Relaxed structures: I41/amd Zr9S2(001) on Fm-3m Li3Sb(100)

2 cells of Zr9S2(001) on 9 of Li3Sb(100), with [110] along [011]; the film is strained by +0.0% and +0.0% in the plane and +0.3% along its normal. The learned potential PET-MAD placed the film on the substrate, for up to three pairs of terminations. DFT then relaxed up to 6 Å on each side of the interface, with the rest of the substrate held and the rest of the film rigid, and the same atoms of each slab alone.

The interface (189 Li, 24 S, 63 Sb and 108 Zr atoms), relaxed in r2SCAN+rVV10:
384
Lattice="13.8431 0 0 0 13.8431 0 0 0 50.4" pbc="T T F"
Li 0.005 2.277 7.062
Li 4.619 2.277 7.062
Li 9.233 2.277 7.062
Li 0.005 6.891 7.062
Li 4.619 6.891 7.062
Li 9.233 6.891 7.062
Li 0.005 11.506 7.062
Li 4.619 11.506 7.062
Li 9.233 11.506 7.062
Sb 2.309 2.324 8.444
Sb 6.924 2.324 8.444
Sb 11.538 2.324 8.444
Sb 2.309 6.938 8.444
Sb 6.924 6.938 8.444
Sb 11.538 6.938 8.444
Sb 2.309 11.552 8.444
Sb 6.924 11.552 8.444
Sb 11.538 11.552 8.444
Li 0.004 4.6 8.751
Li 4.619 4.6 8.751
Li 9.233 4.6 8.751
Li 0.004 9.214 8.751
Li 4.619 9.214 8.751
Li 9.233 9.214 8.751
Li 0.004 13.829 8.751
Li 4.619 13.829 8.751
Li 9.233 13.829 8.751
Li 2.311 0.008 10.099
Li 6.925 0.008 10.099
Li 11.539 0.008 10.099
Li 0.002 2.304 10.137
Li 4.616 2.304 10.137
Li 9.231 2.304 10.137
Li 2.311 4.622 10.099
Li 6.925 4.622 10.099
Li 11.539 4.622 10.099
Li 0.002 6.919 10.137
Li 4.616 6.919 10.137
Li 9.231 6.919 10.137
Li 2.311 9.237 10.099
Li 6.925 9.237 10.099
Li 11.539 9.237 10.099
Li 0.002 11.533 10.137
Li 4.616 11.533 10.137
Li 9.231 11.533 10.137
Sb 4.612 0 11.742
Sb 9.226 0 11.742
Sb 13.841 0 11.742
Li 2.309 2.307 11.719
Li 6.923 2.307 11.719
Li 11.538 2.307 11.719
Sb 4.612 4.614 11.742
Sb 9.226 4.614 11.742
Sb 13.841 4.614 11.742
Li 2.309 6.921 11.719
Li 6.923 6.921 11.719
Li 11.538 6.921 11.719
Sb 4.612 9.229 11.742
Sb 9.226 9.229 11.742
Sb 13.841 9.229 11.742
Li 2.309 11.536 11.719
Li 6.923 11.536 11.719
Li 11.538 11.536 11.719
Li 2.307 0 13.328
Li 6.922 0 13.328
Li 11.536 0 13.328
Li 0 2.307 13.328
Li 4.614 2.307 13.328
Li 9.229 2.307 13.328
Li 2.307 4.614 13.328
Li 6.922 4.614 13.328
Li 11.536 4.614 13.328
Li 0 6.922 13.328
Li 4.614 6.922 13.328
Li 9.229 6.922 13.328
Li 2.307 9.229 13.328
Li 6.922 9.229 13.328
Li 11.536 9.229 13.328
Li 0 11.536 13.328
Li 4.614 11.536 13.328
Li 9.229 11.536 13.328
Li 0 0 14.959
Li 4.614 0 14.959
Li 9.229 0 14.959
Sb 2.307 2.307 14.959
Sb 6.922 2.307 14.959
Sb 11.536 2.307 14.959
Li 0 4.614 14.959
Li 4.614 4.614 14.959
Li 9.229 4.614 14.959
Sb 2.307 6.922 14.959
Sb 6.922 6.922 14.959
Sb 11.536 6.922 14.959
Li 0 9.229 14.959
Li 4.614 9.229 14.959
Li 9.229 9.229 14.959
Sb 2.307 11.536 14.959
Sb 6.922 11.536 14.959
Sb 11.536 11.536 14.959
Li 2.307 0 16.591
Li 6.922 0 16.591
Li 11.536 0 16.591
Li 0 2.307 16.591
Li 4.614 2.307 16.591
Li 9.229 2.307 16.591
Li 2.307 4.614 16.591
Li 6.922 4.614 16.591
Li 11.536 4.614 16.591
Li 0 6.922 16.591
Li 4.614 6.922 16.591
Li 9.229 6.922 16.591
Li 2.307 9.229 16.591
Li 6.922 9.229 16.591
Li 11.536 9.229 16.591
Li 0 11.536 16.591
Li 4.614 11.536 16.591
Li 9.229 11.536 16.591
Sb 0 0 18.222
Sb 4.614 0 18.222
Sb 9.229 0 18.222
Li 2.307 2.307 18.222
Li 6.922 2.307 18.222
Li 11.536 2.307 18.222
Sb 0 4.614 18.222
Sb 4.614 4.614 18.222
Sb 9.229 4.614 18.222
Li 2.307 6.922 18.222
Li 6.922 6.922 18.222
Li 11.536 6.922 18.222
Sb 0 9.229 18.222
Sb 4.614 9.229 18.222
Sb 9.229 9.229 18.222
Li 2.307 11.536 18.222
Li 6.922 11.536 18.222
Li 11.536 11.536 18.222
Li 2.307 0 19.853
Li 6.922 0 19.853
Li 11.536 0 19.853
Li 0 2.307 19.853
Li 4.614 2.307 19.853
Li 9.229 2.307 19.853
Li 2.307 4.614 19.853
Li 6.922 4.614 19.853
Li 11.536 4.614 19.853
Li 0 6.922 19.853
Li 4.614 6.922 19.853
Li 9.229 6.922 19.853
Li 2.307 9.229 19.853
Li 6.922 9.229 19.853
Li 11.536 9.229 19.853
Li 0 11.536 19.853
Li 4.614 11.536 19.853
Li 9.229 11.536 19.853
Li 0 0 21.485
Li 4.614 0 21.485
Li 9.229 0 21.485
Sb 2.307 2.307 21.485
Sb 6.922 2.307 21.485
Sb 11.536 2.307 21.485
Li 0 4.614 21.485
Li 4.614 4.614 21.485
Li 9.229 4.614 21.485
Sb 2.307 6.922 21.485
Sb 6.922 6.922 21.485
Sb 11.536 6.922 21.485
Li 0 9.229 21.485
Li 4.614 9.229 21.485
Li 9.229 9.229 21.485
Sb 2.307 11.536 21.485
Sb 6.922 11.536 21.485
Sb 11.536 11.536 21.485
Li 2.307 0 23.116
Li 6.922 0 23.116
Li 11.536 0 23.116
Li 0 2.307 23.116
Li 4.614 2.307 23.116
Li 9.229 2.307 23.116
Li 2.307 4.614 23.116
Li 6.922 4.614 23.116
Li 11.536 4.614 23.116
Li 0 6.922 23.116
Li 4.614 6.922 23.116
Li 9.229 6.922 23.116
Li 2.307 9.229 23.116
Li 6.922 9.229 23.116
Li 11.536 9.229 23.116
Li 0 11.536 23.116
Li 4.614 11.536 23.116
Li 9.229 11.536 23.116
Li 2.343 2.337 24.587
Li 11.516 2.284 24.622
Sb 13.821 4.593 24.641
Li 6.908 6.89 24.588
Li 11.54 6.964 24.59
Sb 4.638 9.255 24.637
Li 2.27 11.547 24.588
Li 6.952 11.568 24.63
Sb 4.583 4.645 24.714
Sb 0.006 9.218 24.705
Sb 13.822 0.038 24.764
Sb 9.273 4.596 24.767
Li 2.343 6.884 24.762
Sb 9.197 9.243 24.764
Sb 4.627 13.804 24.77
Li 7.023 2.194 24.926
Li 11.458 11.608 24.919
Sb 9.226 13.837 24.916
Li 0.136 2.376 26.223
Li 6.863 9.098 26.214
Li 2.295 0.011 26.271
Li 4.548 2.307 26.271
Li 6.921 4.679 26.258
Li 11.624 4.747 26.256
Li 9.247 6.917 26.277
Li 13.81 6.857 26.293
Li 11.531 9.161 26.325
Li 2.364 9.267 26.27
Li 4.479 11.448 26.252
Li 0.066 11.534 26.309
Li 2.171 4.579 26.393
Li 4.66 7.071 26.382
Li 11.639 0.059 26.69
Li 9.312 2.413 26.68
Li 9.176 11.413 26.704
Li 6.787 13.759 26.713
Li 4.719 4.508 27.696
Sb 2.294 6.946 27.694
Li 9.194 0.02 27.87
Sb 6.754 2.486 27.865
Li 0.007 9.221 27.852
Sb 11.727 11.355 27.883
Li 4.269 0.201 27.986
Li 9.014 4.898 27.981
Li 0.307 13.777 28.041
Sb 2.31 2.276 28.099
Sb 6.998 6.918 28.081
Sb 11.482 6.954 28.084
Li 9.254 8.882 28.061
Sb 2.27 11.623 28.072
Li 13.576 2.603 28.832
Li 0.223 5.496 28.839
Li 3.57 9.104 28.83
Li 6.537 9.477 28.817
Li 11.495 4.429 28.889
Li 4.787 11.59 28.88
Sb 10.995 1.758 29.162
Sb 7.456 12.051 29.159
Li 4.427 6.685 29.369
Li 2.764 4.955 29.526
Li 7.957 1.262 29.913
Li 1.142 8.05 29.918
Li 10.482 12.578 29.913
Zr 4.649 2.315 30.135
Zr 6.91 4.587 30.135
Zr 11.519 9.293 30.142
Zr 13.781 11.553 30.145
Zr 9.277 6.87 30.531
Zr 2.326 13.829 30.53
Zr 13.116 0.515 31.037
Zr 9.648 3.825 31.042
Zr 8.703 9.936 31.027
Zr 5.385 13.411 31.04
Zr 1.617 2.888 31.083
Zr 12.223 6.371 31.05
Zr 6.389 7.6 31.095
Zr 2.856 10.887 31.059
Zr 12.611 3.459 31.538
Zr 5.737 10.419 31.524
Zr 10.174 0.93 32.137
Zr 4.551 4.678 32.139
Zr 1.324 5.935 32.148
Zr 3.3 7.909 32.128
Zr 8.284 12.881 32.133
Zr 13.835 9.236 32.269
Zr 6.861 2.36 32.432
Zr 11.57 11.489 32.465
Zr 3.773 1.498 33.039
Zr 7.731 5.449 33.047
Zr 10.716 8.376 33.034
Zr 0.845 12.353 33.042
S 6.056 0.008 33.443
S 9.213 3.171 33.449
S 2.333 3.747 33.404
S 5.471 6.891 33.403
S 12.999 6.939 33.426
S 2.29 10.077 33.426
S 9.22 10.645 33.426
S 12.408 13.837 33.431
Zr 10.803 5.337 33.715
Zr 3.891 12.275 33.723
Zr 0.727 1.556 33.772
Zr 7.661 8.486 33.781
Zr 11.455 2.225 34.503
Zr 0.067 4.667 34.502
Zr 4.554 9.155 34.506
Zr 6.992 11.606 34.502
Zr 8.214 1.016 34.847
Zr 3.329 5.884 34.814
Zr 1.295 7.943 34.836
Zr 10.23 12.82 34.85
Zr 5.766 3.458 35.692
Zr 12.688 10.38 35.692
Zr 5.321 0.477 35.828
Zr 2.753 2.98 35.831
Zr 8.782 3.935 35.833
Zr 6.212 6.439 35.828
Zr 12.243 7.399 35.828
Zr 9.674 9.901 35.831
Zr 1.86 10.857 35.833
Zr 13.133 13.361 35.828
Zr 9.23 6.919 35.962
Zr 2.308 13.84 35.962
Zr 13.685 2.441 36.814
Zr 11.695 4.471 36.815
Zr 6.763 9.362 36.814
Zr 4.774 11.393 36.815
Zr 10.404 1.168 37.178
Zr 1.126 5.742 37.175
Zr 3.483 8.089 37.178
Zr 8.048 12.663 37.175
Zr 7.335 1.917 37.916
Zr 4.196 4.993 37.915
Zr 0.413 8.839 37.916
Zr 11.117 11.915 37.915
S 12.68 0.303 38.233
S 1.995 3.447 38.239
S 9.535 3.463 38.235
S 12.695 6.612 38.233
S 5.759 7.225 38.233
S 2.613 10.384 38.235
S 8.916 10.369 38.239
S 5.773 13.533 38.233
Zr 4.222 1.886 38.557
Zr 7.309 5.028 38.554
Zr 11.144 8.807 38.557
Zr 0.388 11.95 38.554
Zr 1.111 1.184 39.319
Zr 10.421 5.727 39.314
Zr 8.033 8.106 39.319
Zr 3.499 12.649 39.314
Zr 11.686 2.462 39.698
Zr 13.683 4.453 39.704
Zr 4.764 9.383 39.698
Zr 6.761 11.374 39.704
Zr 6.167 0.457 40.682
Zr 8.772 3.066 40.683
Zr 5.765 3.46 40.699
Zr 2.764 3.846 40.684
Zr 5.367 6.462 40.683
Zr 2.304 6.917 40.696
Zr 13.089 7.379 40.682
Zr 1.85 9.988 40.683
Zr 12.687 10.381 40.699
Zr 9.685 10.768 40.684
Zr 12.288 13.384 40.683
Zr 9.226 13.838 40.696
Zr 3.301 0.982 41.562
Zr 8.23 5.925 41.554
Zr 10.223 7.903 41.562
Zr 1.308 12.846 41.554
Zr 0.166 2.134 41.979
Zr 11.363 4.776 41.977
Zr 7.088 9.055 41.979
Zr 4.441 11.698 41.977
Zr 10.954 1.726 42.587
Zr 0.581 5.193 42.584
Zr 4.033 8.648 42.587
Zr 7.502 12.114 42.584
Zr 7.859 1.364 43.184
Zr 3.673 5.551 43.181
S 12.513 6.891 43.249
Zr 0.938 8.286 43.184
Zr 10.594 12.472 43.181
S 5.591 13.813 43.249
S 12.855 0.03 43.256
S 2.272 3.288 43.256
S 9.257 3.629 43.257
S 5.933 6.951 43.256
S 9.194 10.209 43.256
S 2.335 10.551 43.257
Zr 4.801 2.497 43.426
Zr 6.732 4.427 43.423
Zr 11.722 9.419 43.426
Zr 13.654 11.349 43.423

The strained slab of I41/amd Zr9S2(001) alone (24 S and 108 Zr atoms), relaxed in r2SCAN+rVV10:
132
Lattice="13.8431 0 0 0 13.8431 0 0 0 26.88" pbc="T T F"
Zr 4.503 2.201 6.834
Zr 7.032 4.729 6.835
Zr 11.424 9.122 6.834
Zr 0.111 11.65 6.834
Zr 2.304 0.006 7.542
Zr 9.226 6.928 7.542
Zr 13.129 0.46 7.622
Zr 1.847 3.022 7.623
Zr 9.702 3.922 7.629
Zr 12.234 6.456 7.627
Zr 6.207 7.381 7.622
Zr 8.769 9.944 7.623
Zr 2.78 10.844 7.628
Zr 5.312 13.377 7.628
Zr 12.691 3.463 8.4
Zr 5.769 10.384 8.4
Zr 10.192 0.976 8.728
Zr 1.337 5.961 8.728
Zr 3.271 7.897 8.728
Zr 8.259 12.882 8.727
Zr 6.935 2.298 8.78
Zr 4.596 4.636 8.777
Zr 0.014 9.219 8.778
Zr 11.518 11.558 8.776
Zr 3.851 1.554 9.722
Zr 7.679 5.381 9.722
Zr 10.773 8.476 9.722
Zr 0.757 12.303 9.722
S 6.063 0.013 10.028
S 12.387 0 10.029
S 9.223 3.179 10.031
S 2.308 3.757 10.031
S 5.466 6.922 10.029
S 12.985 6.935 10.028
S 2.301 10.101 10.031
S 9.229 10.679 10.031
Zr 0.739 1.564 10.347
Zr 7.661 8.485 10.347
Zr 10.791 5.372 10.353
Zr 3.869 12.294 10.353
Zr 11.464 2.245 11.093
Zr 0.066 4.691 11.092
Zr 4.542 9.167 11.094
Zr 6.988 11.612 11.092
Zr 8.207 1.037 11.425
Zr 3.323 5.898 11.427
Zr 1.286 7.959 11.425
Zr 10.244 12.819 11.427
Zr 5.765 3.47 12.313
Zr 12.686 10.391 12.313
Zr 5.319 0.488 12.449
Zr 6.21 6.45 12.449
Zr 12.241 7.41 12.449
Zr 13.132 13.372 12.449
Zr 2.751 2.991 12.453
Zr 8.78 3.947 12.454
Zr 9.672 9.912 12.453
Zr 1.859 10.868 12.454
Zr 2.307 0.008 12.583
Zr 9.228 6.93 12.583
Zr 13.683 2.452 13.435
Zr 11.694 4.482 13.436
Zr 6.762 9.373 13.435
Zr 4.772 11.404 13.436
Zr 10.403 1.179 13.8
Zr 1.125 5.753 13.796
Zr 3.481 8.1 13.8
Zr 8.046 12.674 13.796
Zr 7.333 1.928 14.537
Zr 4.194 5.004 14.536
Zr 0.412 8.85 14.537
Zr 11.115 11.926 14.536
S 12.679 0.314 14.854
S 1.993 3.458 14.86
S 9.533 3.474 14.856
S 12.693 6.623 14.854
S 5.757 7.236 14.854
S 2.611 10.395 14.856
S 8.915 10.38 14.86
S 5.771 13.544 14.854
Zr 4.221 1.897 15.178
Zr 7.308 5.039 15.175
Zr 11.142 8.818 15.178
Zr 0.386 11.961 15.175
Zr 1.11 1.195 15.94
Zr 10.419 5.739 15.935
Zr 8.031 8.117 15.94
Zr 3.497 12.66 15.935
Zr 11.684 2.473 16.319
Zr 13.681 4.464 16.325
Zr 4.763 9.395 16.319
Zr 6.76 11.385 16.325
Zr 9.224 0.006 17.317
Zr 6.165 0.468 17.303
Zr 8.77 3.077 17.304
Zr 5.764 3.471 17.32
Zr 2.762 3.857 17.305
Zr 5.365 6.473 17.304
Zr 2.303 6.928 17.317
Zr 13.087 7.39 17.303
Zr 1.849 9.999 17.304
Zr 12.685 10.392 17.32
Zr 9.684 10.779 17.305
Zr 12.287 13.395 17.304
Zr 3.3 0.993 18.183
Zr 8.228 5.936 18.175
Zr 10.221 7.915 18.183
Zr 1.306 12.858 18.175
Zr 0.165 2.145 18.6
Zr 11.361 4.787 18.598
Zr 7.086 9.066 18.6
Zr 4.439 11.709 18.598
Zr 10.953 1.737 19.208
Zr 0.579 5.204 19.206
Zr 4.031 8.659 19.208
Zr 7.501 12.125 19.206
Zr 7.857 1.375 19.805
Zr 3.671 5.562 19.802
Zr 0.936 8.297 19.805
Zr 10.593 12.483 19.802
S 12.853 0.041 19.877
S 2.271 3.299 19.877
S 9.255 3.64 19.878
S 12.511 6.902 19.87
S 5.932 6.962 19.877
S 9.192 10.22 19.877
S 2.334 10.562 19.878
S 5.59 13.824 19.87
Zr 4.799 2.508 20.047
Zr 6.731 4.438 20.044
Zr 11.72 9.43 20.047
Zr 13.652 11.36 20.044

The interface (189 Li, 24 S, 63 Sb and 108 Zr atoms), relaxed in r2SCAN+rVV10:
384
Lattice="13.8431 0 0 0 13.8431 0 0 0 50.4" pbc="T T F"
Li 0.005 2.277 6.716
Li 4.619 2.277 6.716
Li 9.233 2.277 6.716
Li 0.005 6.891 6.716
Li 4.619 6.891 6.716
Li 9.233 6.891 6.716
Li 0.005 11.506 6.716
Li 4.619 11.506 6.716
Li 9.233 11.506 6.716
Sb 2.309 2.324 8.097
Sb 6.924 2.324 8.097
Sb 11.538 2.324 8.097
Sb 2.309 6.938 8.097
Sb 6.924 6.938 8.097
Sb 11.538 6.938 8.097
Sb 2.309 11.552 8.097
Sb 6.924 11.552 8.097
Sb 11.538 11.552 8.097
Li 0.004 4.6 8.404
Li 4.619 4.6 8.404
Li 9.233 4.6 8.404
Li 0.004 9.214 8.404
Li 4.619 9.214 8.404
Li 9.233 9.214 8.404
Li 0.004 13.829 8.404
Li 4.619 13.829 8.404
Li 9.233 13.829 8.404
Li 2.311 0.008 9.752
Li 6.925 0.008 9.752
Li 11.539 0.008 9.752
Li 0.002 2.304 9.791
Li 4.616 2.304 9.791
Li 9.231 2.304 9.791
Li 2.311 4.622 9.752
Li 6.925 4.622 9.752
Li 11.539 4.622 9.752
Li 0.002 6.919 9.791
Li 4.616 6.919 9.791
Li 9.231 6.919 9.791
Li 2.311 9.237 9.752
Li 6.925 9.237 9.752
Li 11.539 9.237 9.752
Li 0.002 11.533 9.791
Li 4.616 11.533 9.791
Li 9.231 11.533 9.791
Sb 4.612 0 11.396
Sb 9.226 0 11.396
Sb 13.841 0 11.396
Li 2.309 2.307 11.372
Li 6.923 2.307 11.372
Li 11.538 2.307 11.372
Sb 4.612 4.614 11.396
Sb 9.226 4.614 11.396
Sb 13.841 4.614 11.396
Li 2.309 6.921 11.372
Li 6.923 6.921 11.372
Li 11.538 6.921 11.372
Sb 4.612 9.229 11.396
Sb 9.226 9.229 11.396
Sb 13.841 9.229 11.396
Li 2.309 11.536 11.372
Li 6.923 11.536 11.372
Li 11.538 11.536 11.372
Li 2.307 0 12.981
Li 6.922 0 12.981
Li 11.536 0 12.981
Li 0 2.307 12.981
Li 4.614 2.307 12.981
Li 9.229 2.307 12.981
Li 2.307 4.614 12.981
Li 6.922 4.614 12.981
Li 11.536 4.614 12.981
Li 0 6.922 12.981
Li 4.614 6.922 12.981
Li 9.229 6.922 12.981
Li 2.307 9.229 12.981
Li 6.922 9.229 12.981
Li 11.536 9.229 12.981
Li 0 11.536 12.981
Li 4.614 11.536 12.981
Li 9.229 11.536 12.981
Li 0 0 14.613
Li 4.614 0 14.613
Li 9.229 0 14.613
Sb 2.307 2.307 14.613
Sb 6.922 2.307 14.613
Sb 11.536 2.307 14.613
Li 0 4.614 14.613
Li 4.614 4.614 14.613
Li 9.229 4.614 14.613
Sb 2.307 6.922 14.613
Sb 6.922 6.922 14.613
Sb 11.536 6.922 14.613
Li 0 9.229 14.613
Li 4.614 9.229 14.613
Li 9.229 9.229 14.613
Sb 2.307 11.536 14.613
Sb 6.922 11.536 14.613
Sb 11.536 11.536 14.613
Li 2.307 0 16.244
Li 6.922 0 16.244
Li 11.536 0 16.244
Li 0 2.307 16.244
Li 4.614 2.307 16.244
Li 9.229 2.307 16.244
Li 2.307 4.614 16.244
Li 6.922 4.614 16.244
Li 11.536 4.614 16.244
Li 0 6.922 16.244
Li 4.614 6.922 16.244
Li 9.229 6.922 16.244
Li 2.307 9.229 16.244
Li 6.922 9.229 16.244
Li 11.536 9.229 16.244
Li 0 11.536 16.244
Li 4.614 11.536 16.244
Li 9.229 11.536 16.244
Sb 0 0 17.875
Sb 4.614 0 17.875
Sb 9.229 0 17.875
Li 2.307 2.307 17.875
Li 6.922 2.307 17.875
Li 11.536 2.307 17.875
Sb 0 4.614 17.875
Sb 4.614 4.614 17.875
Sb 9.229 4.614 17.875
Li 2.307 6.922 17.875
Li 6.922 6.922 17.875
Li 11.536 6.922 17.875
Sb 0 9.229 17.875
Sb 4.614 9.229 17.875
Sb 9.229 9.229 17.875
Li 2.307 11.536 17.875
Li 6.922 11.536 17.875
Li 11.536 11.536 17.875
Li 2.307 0 19.507
Li 6.922 0 19.507
Li 11.536 0 19.507
Li 0 2.307 19.507
Li 4.614 2.307 19.507
Li 9.229 2.307 19.507
Li 2.307 4.614 19.507
Li 6.922 4.614 19.507
Li 11.536 4.614 19.507
Li 0 6.922 19.507
Li 4.614 6.922 19.507
Li 9.229 6.922 19.507
Li 2.307 9.229 19.507
Li 6.922 9.229 19.507
Li 11.536 9.229 19.507
Li 0 11.536 19.507
Li 4.614 11.536 19.507
Li 9.229 11.536 19.507
Li 0 0 21.138
Li 4.614 0 21.138
Li 9.229 0 21.138
Sb 2.307 2.307 21.138
Sb 6.922 2.307 21.138
Sb 11.536 2.307 21.138
Li 0 4.614 21.138
Li 4.614 4.614 21.138
Li 9.229 4.614 21.138
Sb 2.307 6.922 21.138
Sb 6.922 6.922 21.138
Sb 11.536 6.922 21.138
Li 0 9.229 21.138
Li 4.614 9.229 21.138
Li 9.229 9.229 21.138
Sb 2.307 11.536 21.138
Sb 6.922 11.536 21.138
Sb 11.536 11.536 21.138
Li 2.307 0 22.77
Li 6.922 0 22.77
Li 11.536 0 22.77
Li 0 2.307 22.77
Li 4.614 2.307 22.77
Li 9.229 2.307 22.77
Li 2.307 4.614 22.77
Li 6.922 4.614 22.77
Li 11.536 4.614 22.77
Li 0 6.922 22.77
Li 4.614 6.922 22.77
Li 9.229 6.922 22.77
Li 2.307 9.229 22.77
Li 6.922 9.229 22.77
Li 11.536 9.229 22.77
Li 0 11.536 22.77
Li 4.614 11.536 22.77
Li 9.229 11.536 22.77
Li 11.547 2.227 24.212
Li 2.3 6.947 24.216
Li 6.984 11.535 24.238
Sb 9.275 4.597 24.325
Sb 9.249 9.316 24.338
Sb 9.234 13.84 24.341
Sb 13.769 13.841 24.333
Li 6.911 2.23 24.372
Li 2.151 2.252 24.438
Sb 4.551 4.675 24.399
Li 6.907 7.136 24.448
Sb 0.013 9.212 24.437
Li 11.589 11.46 24.412
Sb 4.622 13.831 24.37
Sb 0.043 4.592 24.476
Li 11.531 6.89 24.454
Sb 4.591 9.219 24.48
Li 2.365 11.398 24.511
Li 6.982 4.679 25.72
Li 4.505 2.338 25.935
Li 11.525 4.433 25.944
Li 9.249 7.157 25.942
Li 9.235 2.238 25.978
Li 4.609 6.941 26.04
Li 4.715 11.546 25.983
Li 9.283 11.61 26.033
Li 2.099 13.759 25.956
Li 6.982 13.839 25.984
Li 11.494 13.824 26.019
Li 13.747 2.154 26.145
Li 2.338 4.528 26.096
Li 13.798 6.954 26.054
Li 7.085 9.365 26.132
Li 0.033 11.577 26.181
Li 2.108 9.187 26.336
Li 11.55 9.196 26.323
Sb 6.829 2.434 27.335
Li 9.146 4.908 27.269
Li 4.31 13.804 27.328
Li 5.269 4.615 27.53
Sb 11.404 6.593 27.506
Sb 7.031 7.009 27.454
Sb 2.199 2.064 27.625
Sb 2.534 11.59 27.647
Li 13.672 4.676 27.689
Li 4.591 9.398 27.681
Sb 11.554 11.609 27.761
Sb 11.514 2.333 27.923
Sb 6.908 11.569 27.907
Li 9.641 13.573 28.352
Li 12.93 13.798 28.435
Li 9.35 10.398 28.506
Sb 2.262 6.977 28.566
Li 6.822 0.278 28.756
Li 8.954 2.554 28.792
Li 13.292 7.768 28.843
Li 2.603 4.276 28.885
Li 4.957 6.78 28.909
Li 0.106 10.898 29.029
Li 4.726 2.313 29.118
Li 2.128 13.714 29.444
Li 10.229 7.751 29.683
Li 8.103 6.066 29.757
Zr 13.812 2.553 30.027
Zr 11.619 4.646 30.022
Zr 6.736 9.284 30.026
Zr 4.651 11.469 30.019
S 13.061 0.049 30.832
S 5.489 0.113 30.793
Zr 10.771 1.505 30.786
S 9.136 3.789 30.828
Zr 0.787 5.523 30.834
Zr 3.748 8.508 30.828
S 9.283 10.058 30.826
Zr 7.778 12.336 30.781
S 2.284 3.311 30.999
S 5.963 6.944 30.987
S 12.445 7.009 30.962
S 2.304 10.68 30.982
Zr 10.978 12.181 31.105
Zr 7.586 1.661 31.376
Zr 3.851 5.391 31.459
Zr 0.742 8.59 31.487
Zr 4.474 2.275 32.133
Zr 6.932 4.718 32.123
Zr 11.504 9.206 32.098
Zr 0.152 11.701 32.107
Zr 1.287 1.091 32.415
Zr 10.225 5.941 32.386
Zr 8.207 7.983 32.374
Zr 3.34 12.86 32.419
Zr 12.649 3.499 33.106
Zr 5.796 10.453 33.1
Zr 9.265 0.006 33.338
Zr 12.276 0.466 33.32
Zr 9.656 3.061 33.324
Zr 8.83 10.847 33.314
Zr 6.201 13.453 33.315
Zr 1.793 4 33.412
Zr 13.127 6.493 33.396
Zr 5.298 7.467 33.399
Zr 2.8 9.972 33.416
Zr 2.289 6.987 33.572
Zr 6.792 2.473 34.32
Zr 11.678 11.45 34.329
Zr 4.741 4.532 34.358
Zr 13.7 9.425 34.363
Zr 3.495 1.241 34.689
Zr 8.025 5.768 34.673
Zr 10.415 8.17 34.671
Zr 1.122 12.714 34.693
Zr 0.413 1.973 35.455
Zr 11.117 5.048 35.454
Zr 7.335 8.894 35.455
Zr 4.195 11.97 35.454
S 5.759 0.358 35.773
S 2.613 3.518 35.774
S 8.916 3.502 35.778
S 5.773 6.667 35.773
S 12.68 7.28 35.773
S 1.995 10.424 35.778
S 9.534 10.439 35.774
S 12.694 13.588 35.773
Zr 11.144 1.941 36.096
Zr 0.388 5.083 36.094
Zr 4.222 8.863 36.096
Zr 7.309 12.005 36.094
Zr 8.047 1.23 36.838
Zr 3.481 5.793 36.836
Zr 1.125 8.152 36.838
Zr 10.403 12.715 36.836
Zr 4.752 2.518 37.194
Zr 6.778 4.508 37.197
Zr 11.673 9.44 37.194
Zr 13.7 11.429 37.197
Zr 2.304 0.052 38.048
Zr 9.226 6.973 38.048
Zr 13.168 0.501 38.179
Zr 1.827 3.064 38.179
Zr 9.705 3.965 38.183
Zr 12.203 6.528 38.176
Zr 6.246 7.422 38.179
Zr 8.749 9.986 38.179
Zr 2.784 10.886 38.183
Zr 5.282 13.449 38.176
Zr 12.689 3.512 38.315
Zr 5.767 10.433 38.315
Zr 10.264 1.078 39.227
Zr 1.264 5.946 39.221
Zr 3.343 7.999 39.227
Zr 8.185 12.867 39.221
Zr 6.975 2.305 39.536
Zr 4.553 4.724 39.527
Zr 0.053 9.226 39.536
Zr 11.475 11.646 39.527
Zr 3.86 1.62 40.319
Zr 7.671 5.414 40.311
Zr 10.782 8.542 40.319
Zr 0.749 12.335 40.311
S 6.09 0.033 40.603
S 12.37 0.07 40.605
S 9.251 3.183 40.608
S 2.278 3.845 40.604
S 5.448 6.992 40.605
S 13.011 6.955 40.603
S 2.33 10.105 40.608
S 9.2 10.767 40.604
Zr 0.667 1.695 40.858
Zr 10.866 5.338 40.858
Zr 7.588 8.616 40.858
Zr 3.945 12.259 40.858
Zr 8.27 1.006 41.922
Zr 11.504 2.328 41.902
Zr 0.025 4.697 41.907
Zr 3.268 6.017 41.921
Zr 1.348 7.927 41.922
Zr 4.583 9.25 41.902
Zr 6.946 11.619 41.907
Zr 10.189 12.939 41.921
Zr 5.757 3.529 42.236
Zr 12.678 10.45 42.236
Zr 2.31 0.052 42.879
Zr 9.231 6.973 42.879
Zr 5.303 0.558 42.975
Zr 2.806 3.043 42.976
Zr 8.713 3.985 42.978
Zr 6.241 6.464 42.986
Zr 12.224 7.48 42.975
Zr 9.727 9.964 42.976
Zr 1.791 10.907 42.978
Zr 13.163 13.385 42.986
Zr 0.12 2.234 43.801
Zr 11.411 4.791 43.797
Zr 7.041 9.156 43.801
Zr 4.489 11.713 43.797
